Relaxed crystal structures

NaScGe2O6 (C2/c), relaxed in PBE:
{"group": "C2/c", "cell": {"a": 10.383, "b": 9.253, "c": 5.675, "beta": 107.95}, "sites": [["Na", "4e", 0, 0.2003, 0.25], ["Sc", "4e", 0, 0.6005, 0.25], ["Ge", "8f", 0.2119, 0.091, 0.7612], ["O", "8f", 0.1092, 0.4197, 0.1364], ["O", "8f", 0.1402, 0.0018, 0.9713], ["O", "8f", 0.1404, 0.2626, 0.6977]]}

NaInSi2O6 (C2/c), relaxed in PBE:
{"group": "C2/c", "cell": {"a": 10.074, "b": 9.268, "c": 5.447, "beta": 107.67}, "sites": [["Na", "4e", 0, 0.1981, 0.25], ["In", "4e", 0, 0.6068, 0.25], ["Si", "8f", 0.2087, 0.0858, 0.7515], ["O", "8f", 0.1195, 0.42, 0.1528], ["O", "8f", 0.1522, 0.0101, 0.9789], ["O", "8f", 0.1422, 0.2435, 0.6805]]}

NaLuSi2O6 (C2/c), relaxed in PBE:
{"group": "C2/c", "cell": {"a": 10.2, "b": 9.499, "c": 5.465, "beta": 107.36}, "sites": [["Na", "4e", 0, 0.192, 0.25], ["Lu", "4e", 0, 0.6112, 0.25], ["Si", "8f", 0.2095, 0.084, 0.7449], ["O", "8f", 0.1221, 0.4213, 0.1563], ["O", "8f", 0.1532, 0.0061, 0.9695], ["O", "8f", 0.1395, 0.237, 0.6837]]}

LiLuSi2O6 (C2/c), relaxed in PBE:
{"group": "C2/c", "cell": {"a": 10.075, "b": 9.412, "c": 5.489, "beta": 111.08}, "sites": [["Li", "4e", 0, 0.26, 0.25], ["Lu", "4e", 0, 0.6144, 0.25], ["Si", "8f", 0.1996, 0.0832, 0.7077], ["O", "8f", 0.1243, 0.4163, 0.1707], ["O", "8f", 0.1498, 0.0137, 0.9389], ["O", "8f", 0.1235, 0.2364, 0.6296]]}

LiAlSi2O6 (C2/c), relaxed in PBE:
{"group": "C2/c", "cell": {"a": 9.629, "b": 8.474, "c": 5.275, "beta": 110.67}, "sites": [["Li", "4e", 0, 0.2299, 0.25], ["Al", "4e", 0, 0.595, 0.25], ["Si", "8f", 0.2068, 0.0932, 0.7418], ["O", "8f", 0.1091, 0.417, 0.1411], ["O", "8f", 0.1452, -0.0179, 0.9345], ["O", "8f", 0.1342, 0.2659, 0.7002]]}

YAlB2O6 (C2/c), relaxed in PBE:
{"group": "C2/c", "cell": {"a": 8.916, "b": 8.321, "c": 4.96, "beta": 106.14}, "sites": [["Y", "4e", 0, 0.1765, 0.25], ["Al", "4e", 0, 0.5984, 0.25], ["B", "8f", 0.2139, 0.0909, 0.7819], ["O", "8f", 0.1145, 0.417, 0.135], ["O", "8f", 0.1526, 0.0234, 1.015], ["O", "8f", 0.1418, 0.2442, 0.6891]]}

LuAlB2O6 (C2/c), relaxed in PBE:
{"group": "C2/c", "cell": {"a": 8.911, "b": 8.23, "c": 4.933, "beta": 106.15}, "sites": [["Lu", "4e", 0, 0.1753, 0.25], ["Al", "4e", 0, 0.5986, 0.25], ["B", "8f", 0.2132, 0.0918, 0.7794], ["O", "8f", 0.1149, 0.4144, 0.137], ["O", "8f", 0.1514, 0.0257, 0.0146], ["O", "8f", 0.14, 0.2452, 0.6816]]}

SrSiB2O6 (C2/c), relaxed in PBE:
{"group": "C2/c", "cell": {"a": 8.962, "b": 8.307, "c": 4.969, "beta": 105.61}, "sites": [["Sr", "4e", 0, 0.1813, 0.25], ["Si", "4e", 0, 0.6075, 0.25], ["B", "8f", 0.2124, 0.0832, 0.8004], ["O", "8f", 0.1091, 0.4324, 0.1131], ["O", "8f", 0.1617, 0.0142, 0.0351], ["O", "8f", 0.1414, 0.2485, 0.7266]]}

CaSiB2O6 (C2/c), relaxed in PBE:
{"group": "C2/c", "cell": {"a": 8.864, "b": 8.093, "c": 4.888, "beta": 106.27}, "sites": [["Ca", "4e", 0, 0.1769, 0.25], ["Si", "4e", 0, 0.6064, 0.25], ["B", "8f", 0.2092, 0.0854, 0.7882], ["O", "8f", 0.1098, 0.4255, 0.1211], ["O", "8f", 0.1556, 0.0198, 0.0254], ["O", "8f", 0.1384, 0.2513, 0.703]]}
